Relaxed point defects in Sc11Ta3O24 (P1)

Each is one defect in a periodic cell, named by the atoms that it adds and removes. Nearby atoms may have rearranged, and its site needn't be the most stable one. Unless it was free, the lattice is the bulk crystal's, which may come from another functional.

Sc in place of one O atom (O71Sc34Ta9, charge +4, atomic moments summing to 0.5 μB), loosely relaxed in r2SCAN:
114
Lattice="-5.4478 1.8824 7.2974 -7.8868 5.6348 -7.3129 -10.2597 -7.5131 0.0063" pbc="T T T"
Sc -10.809 3.075 -6.838
O -16.686 -0.548 -6.592
Sc -12.856 0.596 -6.018
O -9.116 3.772 -5.873
Sc -15.16 -1.731 -5.779
O -11.11 1.727 -5.269
Ta -7.452 2.881 -5.216
Sc -17.651 0.115 -4.842
O -13.66 -0.702 -4.623
O -13.665 2.069 -4.59
Sc -9.385 5.289 -4.467
O -16.166 1.452 -4.427
O -8.343 1.487 -4.329
O -16.154 -1.159 -4.052
O -7.711 4.081 -3.693
Sc -12.16 5.241 -3.55
Sc -11.937 2.37 -3.51
O -18.721 -0.893 -3.257
Sc -14.758 0.328 -3.26
O -11 -0.974 -3.246
Sc -6.897 0.299 -3.219
O -10.442 4.358 -2.907
O -12.843 -3.209 -2.771
O -18.269 1.669 -2.565
O -10.379 1.541 -2.505
Sc -8.975 -2.201 -2.407
Sc -16.827 -2.107 -2.405
O -15.263 -3.667 -2.283
O -12.954 1.004 -2.263
O -5.114 1.008 -2.276
Sc -8.894 2.97 -2.152
O -12.797 3.826 -2.184
Sc -11.251 -4.495 -2.087
Sc -16.763 2.967 -2.084
O -12.402 6.338 -1.845
O -7.034 -1.165 -1.658
Ta -3.422 0.27 -1.679
O -14.918 -1.183 -1.645
Ta -11.287 0.069 -1.556
Ta -19.117 0.21 -1.611
O -15.517 1.432 -1.602
O -7.697 1.435 -1.616
Ta -13.832 -2.71 -1.125
Ta -5.966 -2.658 -1.031
O -9.654 -0.788 -0.959
O -17.507 -0.696 -0.952
Sc -5.962 2.518 -0.951
O -15.243 4.028 -0.987
O -7.417 4.012 -1.047
O -9.762 -3.549 -0.948
Sc -13.806 2.433 -0.854
Ta -11.421 4.894 -0.807
O -20.117 -1.361 -0.728
O -12.308 -1.412 -0.74
O -4.38 -1.266 -0.571
O -12.362 -3.918 -0.353
O -10.021 3.613 -0.414
O -17.801 3.662 -0.338
Sc -7.935 -0.018 -0.07
Sc -15.725 0.006 -0.018
O -19.44 1.183 0.034
O -3.686 1.261 -0.018
O -11.581 1.114 0.072
O -14.965 -3.648 0.222
O -7.025 -3.73 0.309
O -12.569 3.751 0.349
Sc -18.633 -2.488 0.462
Sc -10.829 -2.538 0.504
O -6.446 1.386 0.683
O -14.3 1.407 0.788
O -11.918 6.107 0.773
O -6.453 -1.351 0.88
O -14.278 -1.272 1.011
Sc -4.991 0.12 1.085
O -11.277 -6.578 1.346
Sc -12.737 -5.091 1.283
Sc -10.406 2.406 1.299
O -16.896 -1.795 1.387
O -9.047 -1.843 1.381
O -8.95 0.927 1.403
O -16.823 1 1.385
Sc -12.779 0.156 1.578
O -8.664 3.511 1.908
O -11.06 -4.004 1.989
Ta -15.273 -2.638 1.999
Ta -7.438 -2.677 2.056
O -19.421 -1.399 2.07
O -11.557 -1.408 2.133
Sc -15.322 1.965 2.549
Sc -7.426 1.978 2.46
O -13.609 -3.635 2.654
O -3.345 0.978 2.667
O -11.23 1.179 2.712
O -11.215 3.987 2.657
O -16.115 -4.227 2.796
Sc -9.81 -0.366 2.816
Sc -17.66 -0.295 2.798
O -5.946 0.495 3.151
O -13.779 0.754 3.308
Sc -9.415 4.671 3.519
Sc -11.835 -2.881 3.603
O -15.525 -1.683 3.682
O -7.806 -1.644 3.679
Sc -14.601 -5.031 3.963
O -8.536 0.925 4.064
O -10.413 -1.24 4.62
O -7.962 3.524 4.646
Sc -6.919 -0.197 4.867
O -12.894 -4.559 5
O -12.816 -1.769 5.105
O -15.473 -4.205 5.619
O -7.227 1.219 6.313
Sc -13.718 -3.156 6.444
Sc -15.684 -5.602 7.144

Ta in place of one O atom (O71Sc33Ta10, charge +1), loosely relaxed in r2SCAN:
114
Lattice="-5.4478 1.8824 7.2974 -7.8868 5.6348 -7.3129 -10.2597 -7.5131 0.0063" pbc="T T T"
Sc -10.51 3.294 -7.028
O -16.698 -0.425 -6.484
Sc -12.854 0.423 -6.025
O -9.024 3.902 -5.845
Sc -15.208 -1.721 -5.679
O -11.219 1.84 -5.398
Ta -7.352 3.024 -5.211
Sc -17.703 0.135 -4.734
Sc -9.892 0.206 -4.709
O -13.693 1.876 -4.575
O -13.642 -0.802 -4.545
Sc -9.725 5.345 -4.453
O -8.324 1.558 -4.384
O -16.237 1.523 -4.235
O -16.175 -1.098 -3.957
Sc -11.907 2.601 -3.559
O -7.677 4.054 -3.599
O -18.83 -0.951 -3.235
O -11.006 -0.971 -3.223
Sc -14.725 0.352 -3.236
Sc -6.908 0.38 -3.244
O -12.828 -3.272 -2.79
O -10.48 4.237 -2.846
O -10.364 1.53 -2.624
O -18.312 1.607 -2.566
Sc -9.016 -2.143 -2.382
O -15.249 -3.673 -2.26
Sc -16.837 -2.116 -2.346
O -12.93 1.057 -2.266
O -5.126 1.015 -2.245
Sc -8.842 2.961 -2.153
O -12.848 3.825 -2.212
Sc -11.217 -4.575 -2.129
Sc -16.692 2.91 -2.127
Ta -3.478 0.176 -1.657
O -14.909 -1.21 -1.589
O -7.051 -1.168 -1.636
Ta -11.296 0.119 -1.594
Ta -19.183 0.174 -1.622
O -15.483 1.38 -1.553
O -7.656 1.437 -1.591
O -12.496 6.311 -1.63
Ta -13.798 -2.741 -1.155
Ta -11.387 4.793 -1.146
O -9.755 -3.527 -0.965
O -15.158 3.931 -1.022
O -7.368 4.003 -0.991
O -17.533 -0.684 -0.931
O -9.655 -0.707 -0.934
Sc -5.912 2.497 -0.863
O -20.152 -1.432 -0.802
O -12.315 -1.408 -0.786
Sc -13.728 2.421 -0.81
O -4.426 -1.396 -0.712
O -12.337 -3.937 -0.385
O -17.824 3.562 -0.429
O -9.945 3.558 -0.42
Sc -23.566 0.017 -0.012
Sc -15.717 -0.005 0.012
Sc -7.865 0.061 -0.016
O -3.726 1.189 0.034
O -19.531 1.136 0.066
O -11.651 1.166 0.051
O -14.892 -3.629 0.261
O -6.958 -3.543 0.285
O -12.472 3.883 0.29
Sc -18.683 -2.511 0.461
Sc -10.839 -2.517 0.474
O -14.32 1.474 0.842
O -6.461 1.536 0.799
O -11.891 6.308 1.047
O -14.31 -1.187 1.118
Ta -5.075 -2.503 1.157
O -6.522 -1.027 1.206
Sc -12.783 -5.076 1.282
Sc -10.435 2.464 1.274
O -11.329 -6.544 1.411
O -16.896 -1.846 1.369
O -9.102 -1.824 1.398
O -16.783 0.963 1.445
O -8.979 0.988 1.379
Sc -12.824 0.213 1.615
Sc -4.927 0.34 1.583
O -8.698 3.539 1.946
O -11.064 -3.987 1.957
Ta -15.25 -2.632 2.059
Ta -7.502 -2.629 2.141
O -19.423 -1.412 2.076
O -11.616 -1.381 2.063
Sc -7.467 2.046 2.589
O -13.624 -3.626 2.661
Sc -9.825 -0.316 2.745
O -3.355 1.11 2.721
O -11.266 1.196 2.708
O -11.21 3.956 2.703
Sc -17.615 -0.372 2.808
O -16.167 -4.082 2.994
O -13.813 0.846 3.351
O -5.908 0.86 3.355
Sc -11.835 -2.899 3.528
Sc -9.411 4.649 3.545
O -15.567 -1.587 3.68
O -7.648 -1.588 3.73
O -8.648 0.941 4.045
Sc -14.71 -5.245 4.067
O -10.359 -1.438 4.395
O -7.989 3.467 4.692
Sc -6.474 -0.291 4.885
O -12.901 -1.828 4.982
O -12.962 -4.619 5.059
O -15.476 -4.219 5.746
Ta -11.406 -0.836 5.951
O -7.226 1.121 6.326
Sc -13.727 -3.163 6.47

Ta in place of one O atom (O71Sc33Ta10, charge +3), loosely relaxed in r2SCAN:
114
Lattice="-5.4478 1.8824 7.2974 -7.8868 5.6348 -7.3129 -10.2597 -7.5131 0.0063" pbc="T T T"
O -16.684 -0.402 -6.48
Sc -12.814 0.27 -6.091
O -8.996 3.933 -5.85
Sc -15.213 -1.713 -5.667
O -11.27 1.953 -5.467
Ta -7.331 3.027 -5.212
Sc -17.712 0.127 -4.744
Sc -9.85 0.196 -4.678
O -13.695 2.101 -4.596
O -13.616 -0.722 -4.549
O -8.323 1.567 -4.396
Sc -9.669 5.344 -4.423
O -16.228 1.528 -4.203
O -16.164 -1.089 -3.951
O -7.692 4.057 -3.602
Sc -11.903 2.603 -3.519
O -18.797 -0.96 -3.228
O -10.979 -0.987 -3.211
Sc -14.737 0.309 -3.171
Sc -6.902 0.398 -3.246
O -10.501 4.222 -2.864
O -12.835 -3.269 -2.775
O -10.368 1.51 -2.666
O -18.311 1.6 -2.58
Sc -9.054 -2.132 -2.389
O -15.255 -3.676 -2.25
Sc -16.85 -2.121 -2.344
O -12.928 1.073 -2.301
O -5.134 1.004 -2.224
O -12.865 3.832 -2.22
Sc -11.226 -4.579 -2.129
Sc -16.706 2.896 -2.126
Sc -8.852 2.96 -2.146
Ta -3.478 0.186 -1.665
O -14.912 -1.207 -1.595
O -7.045 -1.153 -1.624
Ta -11.298 0.116 -1.585
Ta -19.184 0.162 -1.639
O -7.673 1.431 -1.583
O -12.495 6.315 -1.635
O -15.484 1.383 -1.538
Ta -13.816 -2.754 -1.138
Ta -11.395 4.801 -1.147
O -9.771 -3.515 -0.962
O -15.178 3.942 -1.032
O -7.377 4.002 -0.988
O -17.532 -0.673 -0.922
O -9.662 -0.695 -0.923
Sc -5.932 2.495 -0.859
O -20.148 -1.437 -0.823
O -12.325 -1.403 -0.801
Sc -13.731 2.424 -0.801
O -4.374 -1.475 -0.717
O -12.355 -3.937 -0.373
O -17.882 3.505 -0.428
O -9.955 3.561 -0.428
Sc -23.552 0.019 -0.014
Sc -15.702 -0.037 0.02
Sc -7.855 0.056 -0.014
O -11.664 1.179 0.037
O -19.536 1.12 0.065
O -3.706 1.139 0.054
Sc -15.876 5.24 0.231
O -14.914 -3.655 0.268
O -6.955 -3.435 0.325
O -12.484 3.895 0.286
Sc -18.678 -2.496 0.461
Sc -10.893 -2.52 0.459
O -14.322 1.464 0.847
O -6.449 1.472 0.794
O -11.868 6.311 1.043
Ta -5.035 -2.595 1.105
O -14.29 -1.219 1.098
Sc -12.776 -5.101 1.289
O -6.431 -1.119 1.303
Sc -10.427 2.471 1.265
O -11.307 -6.544 1.423
O -16.882 -1.831 1.364
O -9.121 -1.802 1.383
O -8.976 0.98 1.376
O -16.754 0.954 1.465
Sc -12.823 0.209 1.609
Sc -4.918 0.327 1.609
O -8.696 3.548 1.941
O -11.053 -3.981 1.957
Ta -15.249 -2.651 2.058
Ta -7.633 -2.642 2.144
O -19.4 -1.379 2.09
O -11.614 -1.381 2.066
Sc -7.469 2.045 2.582
O -13.626 -3.65 2.661
O -3.336 1.071 2.737
O -11.272 1.209 2.701
O -11.205 3.961 2.711
Sc -17.584 -0.399 2.841
Sc -9.853 -0.279 2.764
O -16.172 -4.089 2.993
O -5.902 0.858 3.349
O -13.806 0.854 3.355
Sc -11.847 -2.903 3.528
Sc -9.408 4.666 3.542
O -15.587 -1.589 3.674
O -7.72 -1.576 3.711
O -8.646 0.947 4.042
Sc -14.701 -5.254 4.066
O -10.37 -1.436 4.4
O -7.997 3.471 4.697
Sc -6.485 -0.288 4.863
O -12.917 -1.824 4.988
O -12.957 -4.614 5.059
O -15.466 -4.211 5.743
Ta -11.429 -0.827 5.921
O -7.199 1.136 6.304
Sc -13.764 -3.162 6.446

Ta in place of one O atom (O71Sc33Ta10, charge +5), loosely relaxed in r2SCAN:
114
Lattice="-5.4478 1.8824 7.2974 -7.8868 5.6348 -7.3129 -10.2597 -7.5131 0.0063" pbc="T T T"
Sc -10.841 3.087 -6.861
O -16.738 -0.497 -6.526
Sc -12.8 0.587 -5.98
O -9.01 3.905 -6.049
Sc -15.224 -1.747 -5.741
O -11.037 1.656 -5.341
Ta -7.514 3.05 -5.209
O -11.608 4.218 -5.143
Sc -17.76 0.131 -4.831
Sc -9.983 5.399 -4.782
O -13.701 -0.734 -4.622
O -13.629 2.023 -4.635
O -16.209 1.485 -4.418
O -8.116 1.496 -4.189
O -16.285 -1.142 -4.02
O -6.173 3.517 -3.974
Sc -11.934 2.673 -3.741
Sc -4.003 2.817 -3.582
O -8.843 4.015 -3.555
O -10.988 -0.958 -3.308
O -19.235 -0.894 -3.312
Sc -14.789 0.336 -3.28
Sc -6.826 0.102 -3.156
O -12.852 -3.155 -2.719
O -10.468 1.573 -2.702
O -18.237 1.691 -2.615
Sc -16.402 -2.402 -2.49
O -5.055 1.075 -2.511
Sc -8.955 -2.18 -2.383
O -12.995 1.006 -2.341
Sc -8.754 2.392 -2.215
Sc -11.28 -4.494 -2.108
Sc -16.618 3.007 -2.121
O -12.59 3.839 -2.047
Ta -8.918 5.177 -2.002
O -15.049 -3.795 -1.892
O -14.89 -1.237 -1.686
Ta -11.343 0.084 -1.701
O -12.543 6.374 -1.714
O -7.061 -1.288 -1.615
Ta -19.178 0.478 -1.571
O -15.526 1.381 -1.589
O -7.437 1.225 -1.489
O -17.726 -0.924 -1.248
O -7.48 3.987 -1.184
O -9.746 -3.487 -0.961
O -9.632 -0.625 -1.043
Ta -13.75 -2.666 -0.879
Sc -13.693 2.352 -0.86
O -15.12 3.965 -0.942
O -4.408 -1.42 -0.802
Sc -5.691 2.228 -0.76
O -9.898 3.657 -0.758
Ta -11.518 5.015 -0.836
O -12.207 -1.375 -0.713
O -20.089 -1.278 -0.531
O -17.759 3.572 -0.381
O -12.296 -3.899 -0.348
O -3.932 1.146 -0.056
O -11.716 1.209 -0.093
Sc -15.756 -0.042 -0.042
Sc -7.864 -0.133 0.056
O -19.482 1.277 0.084
O -7.018 -3.699 0.297
O -14.778 -3.793 0.477
Sc -10.756 -2.508 0.505
O -12.22 3.74 0.704
Sc -18.541 -2.57 0.769
O -14.328 1.357 0.767
O -11.946 6.215 0.81
O -14.239 -1.368 0.857
O -6.501 1.394 0.87
O -6.38 -1.322 1.001
Sc -10.432 2.359 1.02
O -11.435 -6.469 1.293
Sc -12.915 -4.953 1.295
O -16.818 -1.746 1.298
O -8.996 0.968 1.312
O -8.985 -1.756 1.384
O -16.829 0.951 1.358
Sc -12.781 0.173 1.491
Sc -5.016 0.161 1.598
O -11.099 -3.945 1.982
O -8.953 3.52 2.007
Ta -15.218 -2.655 2.132
Ta -7.385 -2.679 2.059
O -19.382 -1.407 2.14
O -11.542 -1.336 2.076
O -11.253 1.298 2.547
Sc -15.289 1.971 2.516
O -3.51 1.247 2.589
Sc -7.522 2.004 2.564
O -16.238 -4.089 2.846
O -13.613 -3.504 2.816
Sc -17.663 -0.311 2.832
Sc -9.826 -0.275 2.759
O -13.745 0.701 3.272
O -5.968 0.805 3.34
Sc -11.785 -2.758 3.543
O -7.544 -1.665 3.713
O -15.576 -1.578 3.689
Sc -14.786 -5.256 4.045
O -8.637 0.905 3.994
O -10.393 -1.324 4.513
O -7.97 3.49 4.677
Sc -6.503 -0.287 4.928
O -12.991 -4.655 5.113
O -12.806 -1.836 5.091
Ta -8.885 2.018 5.591
O -15.519 -4.163 5.678
Ta -11.35 -0.874 6.213
O -7.255 1.188 6.257
Sc -13.793 -3.134 6.46
Sc -15.767 -5.566 7.206

Ta in place of one O atom (O71Sc33Ta10, charge +7), loosely relaxed in r2SCAN:
114
Lattice="-5.4478 1.8824 7.2974 -7.8868 5.6348 -7.3129 -10.2597 -7.5131 0.0063" pbc="T T T"
Sc -10.792 3.193 -6.877
O -16.742 -0.483 -6.552
Sc -12.887 0.909 -6.11
O -9.034 3.832 -5.92
Sc -15.525 -1.85 -5.792
O -11.12 1.676 -5.362
Ta -7.434 2.947 -5.232
O -11.586 4.239 -5.2
Sc -17.694 0.19 -4.859
Sc -9.864 0.238 -4.628
Sc -9.86 5.282 -4.561
O -13.699 1.905 -4.541
O -16.253 1.569 -4.257
O -8.33 1.571 -4.227
O -16.008 -1.078 -4.031
Sc -11.875 2.771 -3.74
O -7.618 4.101 -3.681
Sc -4.041 2.627 -3.521
O -18.812 -0.931 -3.375
O -10.968 -0.882 -3.21
Sc -14.806 0.495 -3.158
Sc -6.911 0.324 -3.13
O -12.865 -3.284 -2.673
O -10.406 4.41 -2.71
O -10.461 1.647 -2.61
O -18.363 1.677 -2.492
Sc -16.715 -2.204 -2.42
Sc -8.97 -2.122 -2.306
O -5.083 1.092 -2.304
O -15.232 -3.638 -2.15
O -13.011 0.98 -2.218
Sc -8.826 2.933 -2.236
Sc -16.686 2.991 -2.16
O -12.825 3.809 -2.172
Sc -11.302 -4.611 -1.955
Ta -19.286 0.145 -1.96
O -14.873 -1.156 -1.663
O -12.479 6.313 -1.666
O -7.087 -1.189 -1.573
Ta -3.471 0.139 -1.587
O -15.5 1.45 -1.558
Ta -11.322 0.234 -1.527
O -7.668 1.43 -1.535
O -17.38 -0.467 -1.078
Ta -11.501 4.765 -1.102
Ta -13.802 -2.669 -0.987
O -15.208 3.983 -0.981
O -7.336 3.991 -1.028
O -9.784 -3.528 -0.938
O -9.691 -0.696 -0.915
O -12.264 -1.393 -0.814
Sc -5.879 2.4 -0.804
Sc -13.761 2.471 -0.797
O -4.499 -1.349 -0.741
O -19.732 -1.268 -0.505
O -9.983 3.561 -0.371
O -17.753 3.67 -0.436
O -12.374 -3.888 -0.289
Sc -15.448 0.008 -0.069
Sc -7.904 0.012 0.042
O -11.693 1.177 0.113
O -3.789 1.183 0.056
O -14.937 -3.691 0.341
O -6.925 -3.714 0.312
O -19.445 1.172 0.322
O -12.513 3.752 0.338
Sc -10.83 -2.459 0.476
Sc -8.447 4.499 0.476
Ta -18.229 -0.284 0.645
O -6.479 1.414 0.829
O -11.888 6.122 0.811
O -14.209 -1.337 0.934
O -14.383 1.429 0.881
O -6.44 -1.246 1.119
Sc -12.806 -5.09 1.328
O -16.889 -1.67 1.274
O -11.366 -6.543 1.372
O -9.038 -1.829 1.393
O -9.014 0.994 1.421
Sc -10.523 2.451 1.351
O -17.057 0.954 1.5
Sc -4.939 0.175 1.579
Sc -12.806 0.203 1.68
O -11.08 -3.955 2.008
Ta -15.182 -2.745 2.07
Ta -7.437 -2.603 2.069
O -11.56 -1.342 2.083
O -19.213 -1.033 2.122
O -8.741 3.508 2.113
Sc -7.477 1.943 2.604
O -3.375 1.192 2.736
O -11.194 4.056 2.664
O -16.194 -4.134 2.838
O -13.613 -3.523 2.764
Sc -9.803 -0.282 2.812
O -11.279 1.202 2.771
Sc -17.238 -0.54 3.253
O -5.911 0.771 3.343
O -13.809 0.801 3.377
Sc -11.8 -2.746 3.536
O -15.605 -1.63 3.701
O -7.649 -1.608 3.698
Sc -14.809 -5.325 4.061
O -8.578 0.882 4.102
O -10.435 -1.326 4.519
O -7.967 3.435 4.749
Sc -6.617 -0.266 4.915
O -13.039 -4.666 5.129
O -12.863 -1.785 5.081
O -15.53 -4.244 5.724
Ta -11.395 -0.812 6.155
Sc -13.822 -3.114 6.434
O -7.296 1.113 6.387
Sc -5.54 1.84 7.242

Ta in place of one O atom (O71Sc33Ta10, charge -1), loosely relaxed in r2SCAN:
114
Lattice="-5.4478 1.8824 7.2974 -7.8868 5.6348 -7.3129 -10.2597 -7.5131 0.0063" pbc="T T T"
Sc -10.85 3.142 -6.865
O -16.704 -0.46 -6.542
Sc -12.836 0.55 -6.057
O -9.106 3.788 -5.915
Sc -15.154 -1.753 -5.801
O -11.077 1.646 -5.388
Ta -7.433 2.99 -5.296
O -11.619 4.261 -5.194
Sc -17.699 0.124 -4.812
O -13.645 2.033 -4.672
O -13.632 -0.703 -4.613
Sc -9.931 5.391 -4.617
O -16.193 1.523 -4.37
O -8.319 1.517 -4.189
O -16.138 -1.102 -4.01
Sc -11.897 2.717 -3.802
O -7.842 4.054 -3.554
O -18.864 -0.831 -3.43
Sc -14.767 0.348 -3.281
O -10.97 -0.969 -3.249
Sc -6.86 0.298 -3.231
O -12.802 -3.192 -2.711
O -10.516 1.587 -2.673
O -18.317 1.662 -2.595
Sc -16.627 -2.234 -2.426
Sc -8.983 -2.134 -2.377
O -13.021 0.987 -2.267
O -5.101 1.024 -2.317
Sc -8.807 2.596 -2.306
O -12.805 3.809 -2.292
O -15.177 -3.726 -2.17
Sc -11.23 -4.55 -2.101
Sc -16.729 2.905 -2.147
Ta -9.045 5.169 -2.03
Ta -19.347 0.206 -1.671
O -14.884 -1.212 -1.65
O -7.068 -1.218 -1.61
Ta -11.358 0.148 -1.636
Ta -3.466 0.17 -1.625
O -15.552 1.374 -1.582
O -7.572 1.297 -1.513
O -12.708 6.322 -1.541
Ta -11.366 4.845 -1.343
O -17.623 -0.852 -1.069
O -9.749 -3.499 -0.968
Ta -13.779 -2.702 -1.05
O -9.67 -0.669 -0.978
O -7.325 3.943 -0.989
O -15.219 3.955 -0.965
O -4.485 -1.373 -0.766
Sc -13.752 2.444 -0.834
Sc -5.892 2.428 -0.82
O -12.277 -1.373 -0.733
O -9.878 3.631 -0.509
O -12.309 -3.898 -0.366
O -17.81 3.609 -0.408
O -20.198 -1.312 -0.349
Sc -15.814 -0.069 -0.038
Sc -7.889 -0.046 0.045
Sc -0.044 0.004 0.027
O -19.512 1.248 0.028
O -11.638 1.206 -0.002
O -3.809 1.2 0.004
O -14.867 -3.698 0.315
O -7.047 -3.615 0.259
O -12.547 3.801 0.397
Sc -10.789 -2.49 0.49
Sc -18.611 -2.509 0.611
O -14.324 1.41 0.789
O -6.46 1.436 0.838
O -14.295 -1.266 0.951
O -6.44 -1.203 1.113
Sc -10.47 2.563 1.208
O -11.421 -6.478 1.316
Sc -12.841 -4.988 1.279
O -12.027 6.408 1.274
O -16.844 -1.763 1.392
O -9.011 -1.769 1.37
O -16.83 0.952 1.378
O -8.99 1.006 1.37
Sc -12.8 0.178 1.527
Sc -4.958 0.215 1.57
O -11.024 -3.942 1.943
O -8.699 3.515 1.992
Ta -15.214 -2.662 2.1
Ta -7.389 -2.624 2.072
O -11.534 -1.338 2.067
O -19.382 -1.393 2.224
Sc -15.307 2.001 2.539
O -13.514 -3.416 2.596
O -11.255 1.233 2.635
O -3.472 1.281 2.612
Sc -7.45 2.002 2.58
O -11.216 4.019 2.686
Sc -17.647 -0.319 2.831
Sc -9.816 -0.263 2.76
O -16.098 -4.159 2.927
O -13.755 0.746 3.297
O -5.933 0.723 3.352
Sc -11.78 -2.847 3.561
Sc -9.434 4.605 3.604
O -15.531 -1.621 3.707
O -7.664 -1.644 3.714
O -8.589 0.915 4.052
Sc -14.752 -5.459 4.206
O -10.407 -1.317 4.493
O -7.967 3.469 4.701
O -13.035 -4.497 4.986
O -12.83 -1.776 5.037
Sc -6.612 -0.286 4.968
O -15.532 -4.216 5.747
Ta -11.383 -0.85 6.142
Sc -13.756 -3.146 6.449
O -7.338 1.127 6.398

Ta in place of one O atom (O71Sc33Ta10, charge -3), loosely relaxed in r2SCAN:
114
Lattice="-5.4478 1.8824 7.2974 -7.8868 5.6348 -7.3129 -10.2597 -7.5131 0.0063" pbc="T T T"
O -16.703 -0.392 -6.515
Sc -12.965 0.7 -6.175
Sc -15.265 -1.716 -5.739
O -9.434 3.692 -5.487
O -11.183 1.763 -5.349
Ta -7.532 2.996 -5.247
Sc -17.655 0.275 -4.793
O -13.744 -0.744 -4.653
Sc -9.643 5.6 -4.563
O -13.855 1.674 -4.451
Ta -11.403 3.684 -4.355
O -8.368 1.492 -4.286
O -16.269 1.682 -4.208
O -16.223 -1.098 -3.979
O -7.631 4.015 -3.579
O -11.245 -0.596 -3.353
Sc -12.076 1.571 -3.427
O -18.761 -0.837 -3.273
Sc -14.892 0.318 -3.223
Sc -6.881 0.331 -3.215
O -12.828 -3.156 -2.809
O -10.3 4.506 -2.833
O -18.375 1.675 -2.57
O -12.531 3.524 -2.378
Sc -8.793 -2.255 -2.345
Sc -16.836 -2.193 -2.343
O -5.083 1.074 -2.338
Sc -16.675 2.94 -2.342
Sc -11.221 -4.516 -2.161
O -15.226 -3.7 -2.212
O -10.329 1.581 -2.202
Sc -8.813 2.937 -2.133
O -13.182 0.731 -1.925
O -7.052 -1.21 -1.744
Ta -3.372 0.192 -1.674
O -12.533 6.236 -1.686
O -14.982 -1.265 -1.56
Ta -19.189 0.211 -1.644
O -7.594 1.429 -1.589
O -15.613 1.385 -1.545
Ta -11.299 0.091 -1.403
O -15.046 3.969 -1.18
Ta -11.348 4.797 -1.162
Ta -13.767 -2.725 -1.124
O -9.707 -3.596 -0.972
O -9.662 -0.9 -0.998
Ta -5.852 -2.648 -0.942
O -4.365 -1.349 -0.879
O -17.597 -0.763 -0.93
O -7.327 3.974 -0.926
Sc -13.762 2.418 -0.822
Sc -5.808 2.386 -0.827
O -20.217 -1.36 -0.681
O -12.269 -1.499 -0.645
O -17.66 3.481 -0.571
O -12.319 -4.001 -0.471
O -9.926 3.607 -0.388
Sc -7.922 0.008 -0.082
Sc -15.786 0.006 -0.013
O -19.547 1.181 0.014
O -3.837 1.247 -0.031
O -11.688 1.213 0.14
O -12.552 3.945 0.235
Sc -16.291 5.022 0.179
O -6.98 -3.759 0.336
O -14.811 -3.641 0.331
Sc -18.675 -2.474 0.459
Sc -10.63 -2.497 0.496
O -6.474 -1.182 0.671
O -14.322 1.442 0.804
O -6.466 1.422 0.794
O -14.316 -1.157 1.089
O -12.188 6.408 1.12
Sc -12.88 -4.952 1.232
O -11.343 -6.409 1.255
O -16.881 1.036 1.328
O -9.004 1 1.316
Sc -10.432 2.487 1.307
O -16.908 -1.761 1.399
O -8.896 -1.786 1.351
Sc -4.914 0.09 1.541
Sc -12.789 0.198 1.636
O -11.099 -3.917 1.954
Ta -7.03 -2.522 2.044
O -11.497 -1.335 2.047
O -8.704 3.568 1.955
Ta -15.251 -2.551 2.084
O -19.49 -1.392 2.077
Sc -15.324 2.016 2.471
Sc -7.449 2.043 2.504
O -3.369 1.258 2.628
O -11.285 4.01 2.615
O -13.617 -3.473 2.739
O -11.258 1.208 2.711
Sc -9.691 -0.345 2.795
Sc -17.731 -0.216 2.761
O -16.178 -4.042 2.915
O -13.856 0.767 3.311
O -5.91 0.896 3.289
Sc -11.768 -2.74 3.558
O -7.761 -1.449 3.571
Sc -9.483 4.631 3.56
O -15.555 -1.494 3.694
O -8.65 1.087 3.947
Sc -14.753 -5.239 3.986
O -10.409 -1.289 4.484
Sc -6.194 -0.616 4.563
O -7.969 3.557 4.672
O -13.014 -4.742 5.062
O -12.789 -1.848 5.112
O -15.484 -4.206 5.645
Sc -13.661 -3.201 6.441
O -7.263 1.189 6.421
Sc -15.742 -5.545 7.157
